Relaxed structures: amorphous In40Sn34Si26 oxide

A learned potential made each cell by melting and quenching, and DFT then relaxed it at 0 K.

A cell of the glass, with its volume free (In14O63Si9Sn12), relaxed in r2SCAN+rVV10:
98
Lattice="10.8735 0 0 0 10.8735 0 0 0 10.8735" pbc="T T T"
Sn 10.151 9.184 0.104
In 7.527 0.624 0.223
O 4.149 3.417 0.322
Sn 7.748 3.773 0.602
O 5.952 10.078 0.605
O 1.805 4.927 0.716
O 10.762 7.271 0.732
O 2.394 1.304 0.786
O 8.464 8.185 0.922
O 8.801 2.106 1.141
O 5.596 7.464 1.427
In 1.623 3.031 1.534
O 2.561 8.436 1.554
In 1.878 10.431 1.661
Si 4.718 3.218 1.798
In 1.628 6.635 1.809
O 10.614 10.354 1.827
O 6.165 3.994 2.006
O 8.525 4.996 2.097
Sn 7.02 8.926 2.124
Sn 9.371 6.814 2.205
O 7.89 10.736 2.233
O 5.084 1.707 2.258
O 3.874 10.338 2.526
Sn 9.563 1.08 2.727
O 3.6 3.753 2.849
Sn 4.077 8.344 2.897
O 0.496 2.053 2.972
O 3.3 6.524 3.149
O 0.171 6.841 3.339
Si 4.476 0.713 3.39
O 8.161 7.689 3.509
O 8.028 2.48 3.646
O 5.848 8.625 3.698
Sn 7.155 4.225 3.81
O 3.219 1.239 4.265
O 5.677 0.231 4.365
O 1.716 4.701 4.381
O 5.748 5.524 4.363
Sn 3.728 5.075 4.477
O 9.212 0.46 4.611
In 1.567 2.663 4.776
O 3.209 8.935 4.783
O 8.522 5.182 4.935
Sn 7.288 1.143 4.972
In 1.001 6.552 5.194
In 6.939 7.212 5.186
O 6.102 2.842 5.347
O 10.402 3.176 5.346
O 3.677 3.654 5.894
O 3.017 6.563 5.909
O 1.177 1.064 5.979
Si 9.528 4.38 5.973
Si 3.781 8.034 6.071
In 2.918 10.854 6.148
O 5.332 7.852 6.196
In 10.011 1.388 6.525
Si 4.887 2.729 6.487
O 10.559 5.567 6.5
O 0.55 7.995 6.787
O 7.793 0.985 6.868
O 4.357 1.263 6.914
O 7.997 8.228 6.951
O 8.753 3.606 7.136
O 9.831 10.233 7.111
O 6.871 5.908 7.236
O 3.324 9.007 7.285
Si 0.136 9.337 7.654
O 5.491 3.283 7.918
In 7.912 10.091 8.013
Si 7.634 7.073 8.055
O 1.39 10.298 8.082
Sn 10.811 6.482 8.342
In 7.28 4.212 8.415
O 10.681 1.954 8.474
O 8.917 6.308 8.726
O 2.707 2.891 9.02
O 0.441 4.574 9.001
O 10.494 8.473 8.997
O 6.236 10.653 9.028
O 1.768 6.72 9.122
In 2.501 8.72 9.226
O 6.827 7.799 9.257
In 4.672 2.165 9.529
Si 10.451 3.225 9.475
O 4.183 5.761 9.517
In 1.539 1.094 9.661
Sn 2.504 4.78 9.702
O 3.874 0.204 9.807
O 8.941 3.711 9.807
O 4.421 8.564 9.97
Si 5.132 10.044 10.046
O 8.917 10.422 9.975
O 6.815 5.169 10.333
O 6.623 2.363 10.412
Sn 5.568 6.786 10.426
O 1.214 9.878 10.556
O 0.338 2.654 10.776

A cell of the glass, with its volume free (In14O63Si9Sn12), relaxed in r2SCAN+rVV10:
98
Lattice="10.7782 0 0 0 10.7782 0 0 0 10.7782" pbc="T T T"
O 9.377 4.195 0.036
Sn 6.217 6.278 0.129
In 4.16 1.063 0.172
O 4.996 9.97 0.314
O 4.168 5.184 0.54
In 9.388 8.426 0.582
O 2.431 10.753 1.022
In 3.284 8.58 1.092
O 7.688 9.654 1.053
O 10.653 9.987 1.129
O 5.51 7.771 1.267
Si 6.136 9.331 1.296
In 9.127 0.734 1.453
In 6.053 3.362 1.523
O 7.102 5.149 1.477
In 9.229 5.161 1.818
O 7.383 1.815 1.857
O 2.081 7.032 2.006
O 4.531 1.786 2.158
O 9.413 7.178 2.23
In 2.799 5.173 2.346
O 0.172 1.421 2.406
Sn 1.283 10.548 2.681
O 2.326 3.178 2.785
O 0.412 5.019 2.805
O 5.799 9.787 2.84
O 4.838 4.541 2.864
O 2.958 9.219 3.074
Si 3.446 2.147 3.33
In 0.383 7.142 3.419
O 8.677 0.029 3.451
O 8.789 3.778 3.461
In 6.8 0.785 3.559
In 0.247 3.054 3.58
O 0.284 9.246 3.861
O 2.628 0.872 3.97
Sn 4.4 9.524 4.365
O 4.301 2.852 4.536
Si 4.857 4.522 4.525
O 6.601 5.053 4.564
O 3.432 5.458 4.604
Si 7.758 3.846 4.717
O 6.86 2.486 4.865
O 9.318 6.603 4.908
O 5.335 0.395 4.979
O 0.071 1.098 5.098
Sn 9.629 10.193 5.053
In 7.326 7.204 5.249
O 5.358 7.967 5.172
O 1.214 6.408 5.406
O 0.222 3.579 5.58
O 7.942 9.178 5.667
Si 2.606 5.735 6.047
In 1.869 0.406 6.142
O 8.614 3.927 6.101
Sn 10.328 5.385 6.091
O 3.257 9.607 6.073
O 4.888 4.305 6.198
Sn 5.284 1.984 6.291
O 0.203 9.612 6.489
O 8.692 0.643 6.552
Sn 9.906 2.225 6.716
O 3.378 1.798 6.895
O 2.044 4.513 6.925
O 3.564 6.579 7.027
O 7.117 6.275 7.131
In 4.499 8.341 7.213
O 6.067 0.647 7.629
O 0.831 1.578 7.615
Sn 7.551 9.945 7.617
O 6.384 3.108 7.669
Sn 5.705 4.999 7.857
O 9.086 8.325 7.915
Si 10.658 8.881 7.896
O 9.998 5.473 8.001
O 0.965 7.675 8.042
Sn 2.285 2.955 8.197
O 6.185 8.658 8.197
O 9.078 2.762 8.591
Sn 8.479 6.455 8.689
O 3.92 4.146 8.863
Sn 7.135 1.856 9.014
O 10.703 9.873 9.13
O 4.825 6.49 9.294
O 8.012 0.131 9.352
O 0.807 3.573 9.398
O 7.01 5.051 9.429
O 2.685 1.51 9.619
Si 1.263 7.306 9.621
O 2.116 5.923 9.749
Si 3.624 5.447 9.805
Si 10.125 3.136 9.886
O 2.277 8.487 10.111
In 1.012 0.342 10.239
O 10.582 7.114 10.284
O 7.83 7.365 10.324
O 5.781 2.349 10.423
O 10.202 1.679 10.642

A cell of the glass, with its volume free (In14O63Si9Sn12), relaxed in r2SCAN+rVV10:
98
Lattice="10.7755 0 0 0 10.7755 0 0 0 10.7755" pbc="T T T"
Si 6.799 2.711 0.165
In 0.076 9.328 0.189
Si 7.614 9.04 0.312
O 8.847 10.111 0.342
Sn 7.873 5.747 0.374
In 4.351 5.01 0.47
O 9.728 5.147 0.488
O 1.778 5.322 0.699
O 2.889 2.999 0.836
O 2.196 9.014 0.841
O 5.851 1.774 1.047
Si 1.41 3.72 0.963
O 8.296 7.657 0.968
O 6.164 9.261 1.018
O 7.585 3.834 1.127
O 3.943 7.05 1.145
O 0.196 7.44 1.124
O 3.498 0.441 1.186
O 6.186 6.022 1.377
O 9.583 1.721 1.531
In 2.072 7.041 2.106
Sn 4.223 2.07 2.158
O 0.147 10.023 2.346
O 0.755 3.74 2.446
O 4.658 4.098 2.374
In 9.257 3.6 2.548
In 2.213 10.287 2.622
In 5.375 8.316 2.654
In 9.666 7.716 2.754
Sn 9.417 0.37 3.139
O 7.483 0.833 3.062
Sn 6.238 5.141 3.228
O 9.345 5.707 3.441
O 3.321 8.533 3.354
O 2.628 1.395 3.522
O 8.591 9.243 3.528
O 7.507 3.791 3.85
O 0.81 7.163 3.828
O 6.497 7.059 3.894
O 5.105 1.446 3.983
O 9.874 2.191 3.998
Si 6.445 0.473 4.211
In 1.027 2.802 4.309
O 5.944 9.685 4.297
O 3.124 6.139 4.509
O 3.018 3.472 4.779
O 1.595 9.775 4.806
O 5.335 4.736 4.966
Sn 2.312 7.919 5.11
Si 3.751 4.85 5.242
Sn 10.288 5.946 5.226
O 10.068 0.092 5.307
In 7.486 8.549 5.28
Sn 3.587 1.609 5.499
O 9.391 7.686 5.603
O 7.003 0.906 5.663
In 6.804 3.158 5.732
O 0.4 4.269 5.73
Si 0.802 10.713 5.881
O 1.528 1.42 5.967
O 3.699 10.622 6.308
O 0.924 7.065 6.511
O 4.98 2.522 6.608
O 8.558 2.807 6.685
O 3.558 4.912 6.845
In 8.77 0.796 6.905
O 8.888 5.442 6.855
O 3.36 8.114 6.858
O 8.434 9.525 7.109
O 6.89 7.191 7.298
O 0.689 9.904 7.289
Sn 10.135 8.423 7.363
Si 3.987 9.549 7.432
O 6.394 4.535 7.451
O 5.613 9.383 7.539
In 10.2 3.673 7.572
Si 7.506 5.681 7.685
In 2.367 6.129 7.942
Sn 4.628 3.656 8.289
O 10.152 1.701 8.364
Si 6.256 8.212 8.46
O 3.358 2.168 8.614
O 0.543 5.138 8.565
O 3.439 9.87 8.975
O 7.865 5.815 9.235
O 3.661 5.066 9.335
O 5.053 7.498 9.295
O 10.182 7.907 9.285
O 7.342 8.732 9.508
O 1.977 7.328 9.557
O 7.9 2.03 9.976
In 2.655 1.081 10.114
O 5.772 3.688 10.067
Sn 0.284 6.224 10.223
O 0.715 0.358 10.312
Sn 3.543 8.318 10.324
Sn 9.867 1.606 10.36
O 0.533 3.069 10.562

A cell of the glass, with its volume free (In14O63Si9Sn12), relaxed in r2SCAN+rVV10:
98
Lattice="10.7037 0 0 0 10.7037 0 0 0 10.7037" pbc="T T T"
O 10.046 0.136 0.086
Si 3.291 4.321 0.323
O 4.134 5.699 0.265
O 4.101 10.314 0.323
O 6.734 1.33 0.352
In 8.547 9.634 0.778
In 0.392 4.901 0.998
In 2.995 7.28 0.974
O 5.018 8.111 1.068
Sn 0.09 1.628 1.197
O 9.186 5.565 1.423
O 4.288 1.803 1.517
O 6.203 3.663 1.503
Si 5.901 2.049 1.602
O 2.615 4.087 1.738
O 1.108 6.698 1.956
O 2.191 8.921 2.068
In 3.305 10.695 2.339
O 0.129 3.272 2.407
O 1.58 1.052 2.456
O 10.23 8.96 2.452
O 7.492 9.131 2.476
O 6.733 6.114 2.699
Si 0.912 8.137 2.741
O 9.436 1.027 2.912
Si 6.467 4.483 2.878
O 6.418 1.482 2.998
Sn 5.746 8.011 3.017
O 4.03 6.793 3.146
In 2.358 2.838 3.321
In 8.766 6.019 3.437
O 4.811 9.838 3.436
O 7.835 3.859 3.533
O 5.041 4.321 3.663
Sn 8.908 9.832 3.812
Sn 9.677 2.796 4.038
Si 4.003 5.496 4.129
O 2.525 4.822 4.283
O 1.079 7.854 4.357
O 3.535 1.457 4.467
O 10.099 4.806 4.494
Sn 5.589 0.641 4.59
O 8.935 7.844 4.601
O 0.942 2.541 4.916
O 6.049 8.052 4.941
O 7.46 10.608 4.985
O 7.541 5.583 5.419
In 0.988 5.427 5.538
O 10.064 10.227 5.457
O 4.456 5.774 5.638
O 6.15 2.255 5.824
O 8.85 2.386 5.829
Sn 7.559 7.51 6.073
Sn 0.741 8.891 6.069
O 2.266 10.195 6.126
Sn 2.104 1.525 6.173
Sn 7.548 3.879 6.394
O 4.99 0.34 6.565
O 3.594 7.97 6.646
In 8.462 0.337 6.798
Si 4.515 6.676 6.936
O 0.952 7.039 6.954
Si 5.153 2.225 7.173
O 3.538 2.46 7.194
O 1.278 4.412 7.352
O 7.368 9.272 7.359
O 5.78 3.819 7.487
O 6.036 6.895 7.45
Sn 3.931 9.673 7.49
O 0.566 1.568 7.569
O 8.695 7.097 7.7
O 8.763 4.267 7.92
O 0.015 9.418 7.935
O 3.83 5.817 8.163
In 10.494 3.306 8.434
O 8.225 1.305 8.643
Sn 1.87 5.835 8.632
O 2.83 0.077 8.653
O 5.589 1.553 8.692
In 10.38 7.619 8.907
Sn 7.269 7.978 8.944
In 0.766 0.19 9.15
O 4.797 8.665 9.072
In 5.495 4.911 9.291
Si 7.012 1.913 9.528
O 10.512 5.64 9.536
O 7.075 3.502 9.784
O 1.847 7.497 9.766
O 6.892 6.271 9.946
In 3.638 1.41 10.057
O 4.213 3.371 10.1
O 1.924 4.526 10.152
In 8.534 4.958 10.178
O 8.907 8.137 10.187
O 6.739 9.507 10.319
O 1.583 1.587 10.469
O 10.044 3.173 10.539
Si 5.161 9.211 10.57

A cell of the glass, with its volume free (In14O65Si10Sn12), relaxed in r2SCAN+rVV10:
101
Lattice="10.9652 0 0 0 10.9652 0 0 0 10.9652" pbc="T T T"
O 8.927 2.784 0.127
O 9.858 5.891 0.084
O 6.118 4.308 0.228
In 10.882 1.771 0.312
O 4.355 2.018 0.278
O 10.409 8.462 0.389
Sn 5.346 6.138 0.619
O 5.289 8.184 0.571
Si 2.833 2.578 0.677
O 2.336 8.865 0.662
Si 0.795 9.403 0.86
O 3.087 4.15 0.995
In 8.178 4.487 1.06
O 7.159 0.92 1.181
In 6.301 9.925 1.193
O 0.61 10.963 1.245
O 7.338 6.458 1.308
Sn 10.715 6.757 1.754
O 2.392 1.885 2.053
In 5.51 2.16 2.234
O 1.651 6.217 2.172
O 10.677 2.465 2.338
O 4.62 5.798 2.446
O 0.54 8.645 2.399
O 5.001 0.094 2.461
O 9.964 4.932 2.458
O 7.332 3.223 2.611
Si 7.671 7.275 2.694
O 7.323 8.874 2.65
In 2.487 8.001 2.848
Sn 2.954 4.592 2.908
O 9.271 7.425 2.992
O 9.498 0.286 3.136
In 0.932 0.812 3.142
Si 10.759 3.786 3.316
O 4.455 8.228 3.422
O 2.396 10.162 3.579
O 4.294 3.175 3.711
In 8.527 2.004 3.778
O 1.276 4.072 3.799
O 7.035 6.508 3.925
In 8.962 9.507 3.963
Sn 4.409 10.093 4.113
Sn 5.133 6.435 4.415
O 9.954 3.305 4.662
O 3.338 5.563 4.665
O 6.247 10.321 4.835
O 6.304 1.94 4.958
O 1.969 7.828 5.018
O 0.623 0.53 5.186
O 10.44 8.972 5.387
Sn 1.484 9.68 5.457
O 8.412 0.69 5.622
Si 6.791 0.582 5.715
Sn 4.884 3.159 5.746
O 5.744 4.927 5.749
O 7.986 8.74 5.791
O 5.333 7.733 5.888
O 3.465 10.21 5.91
O 10.604 6.055 6.035
In 1.853 6.04 6.089
O 1.38 4.067 6.608
Sn 9.539 7.606 6.586
Si 6.719 8.013 6.603
O 3.572 2.061 6.737
In 10.14 0.536 6.806
O 8.419 3.814 6.757
Sn 10.34 4.047 6.81
O 7.681 6.667 6.875
O 6.163 0.465 7.199
O 0.635 9.967 7.367
Sn 6.986 4.884 7.57
In 4.069 0.14 7.656
O 5.907 3.163 7.692
O 10.804 2.227 7.753
O 2.896 6.335 7.81
O 6.402 8.722 7.991
In 1.963 2.777 8.147
O 8.88 10.283 8.137
O 2.781 9.153 8.509
O 2.257 0.695 8.615
O 10.632 5.009 8.617
O 5.472 5.736 8.6
O 9.691 7.522 8.727
Si 1.571 10.192 8.672
Si 3.865 5.605 8.82
Sn 6.866 10.444 8.832
O 3.521 3.997 9.049
O 8.067 5.333 9.307
Si 9.577 5.897 9.421
O 4.958 10.487 9.528
O 7.088 1.437 9.611
In 5.384 2.993 9.676
Sn 9.528 9.39 9.826
O 0.586 9.965 9.932
In 3.847 8.648 10.151
O 3.781 6.433 10.289
O 1.656 2.477 10.471
O 7.607 9.473 10.462
O 9.392 0.423 10.612
Si 8.09 1.386 10.897

A cell of the glass, with its volume free (In14O63Si9Sn12), relaxed in r2SCAN+rVV10:
98
Lattice="10.8811 0 0 0 10.8811 0 0 0 10.8811" pbc="T T T"
O 7.171 0.764 0.006
O 2.498 9.501 0.074
O 9.483 2.067 0.178
O 0.8 0.894 0.368
O 1.79 3.61 0.395
Si 5.583 0.484 0.465
O 4.893 1.914 0.689
Sn 8.678 4.749 0.72
Si 9.546 8.088 0.806
In 2.756 7.614 0.893
O 4.83 7.583 0.919
O 8.058 8.778 0.915
Si 8.223 1.457 1.068
O 4.032 4.673 1.366
O 6.774 5.162 1.527
O 9.397 6.583 1.531
Sn 5.64 3.468 1.645
Si 2.474 4.468 1.646
O 10.812 8.769 1.555
In 0.281 2.518 1.706
O 7.553 2.805 1.65
In 1.426 10.274 1.757
O 5.66 10.389 1.781
O 1.727 5.906 1.952
O 8.707 0.473 2.198
O 9.952 4.103 2.197
In 5.528 6.485 2.5
O 3.072 0.555 2.641
O 1.949 3.42 2.845
O 2.946 8.743 2.778
In 7.562 9.804 2.847
O 0.323 0.884 3.014
In 10.771 5.804 3.115
O 4.834 3.097 3.449
O 6.605 7.989 3.378
Sn 4.451 10.117 3.503
O 3.992 5.879 3.748
Sn 3.052 2.097 3.991
O 6.215 10.71 4.277
O 6.548 5.515 4.406
In 2.82 7.389 4.52
Si 0.052 1.153 4.595
O 9.622 6.63 4.628
O 8.572 9.046 4.592
O 10.207 2.584 4.791
Sn 7.712 7.079 4.803
O 1.248 5.92 4.872
O 3.944 0.642 5.07
Sn 4.901 4.584 5.087
O 1.542 1.215 5.24
O 4.244 8.803 5.189
O 1.395 8.724 5.285
O 10.119 0.043 5.388
O 3.159 3.503 5.441
O 5.944 3.015 5.838
Si 8.949 9.95 5.879
O 8.653 4.361 6.01
In 5.778 0.887 6.137
Si 9.85 3.291 6.243
In 0.061 7.399 6.181
In 2.488 10.322 6.173
Sn 1.996 4.784 6.464
O 3.841 5.865 6.463
O 7.692 10.692 6.566
O 7.141 7.578 6.669
O 0.326 3.872 6.851
In 5.399 8.634 7.007
O 9.605 8.944 7.003
Sn 7.348 3.385 7.219
O 9.076 2.264 7.298
O 4.552 10.467 7.394
O 1.437 6.46 7.617
O 6.511 5.049 7.791
O 9.743 6.433 7.783
O 1.831 9.834 8.015
O 6.478 1.766 8.067
O 2.682 4.205 8.341
Sn 8.46 7.821 8.35
In 7.895 0.416 8.629
In 3.543 6.187 8.695
O 4.414 8.126 8.812
O 7.212 9.274 8.864
O 0.392 2.135 9.034
Sn 3.351 10.126 9.205
O 3.37 1.256 9.319
Sn 0.217 6.243 9.316
Si 6.498 5.285 9.396
Sn 2.195 2.725 9.505
O 9.676 10.851 9.49
O 7.247 6.749 9.675
O 4.987 5.329 9.882
Si 10.557 1.148 10.073
O 7.469 4.147 10.063
O 9.87 7.812 10.057
O 2.014 6.542 10.164
O 5.119 10.338 10.201
O 10.223 4.816 10.306
In 6.152 8.437 10.514
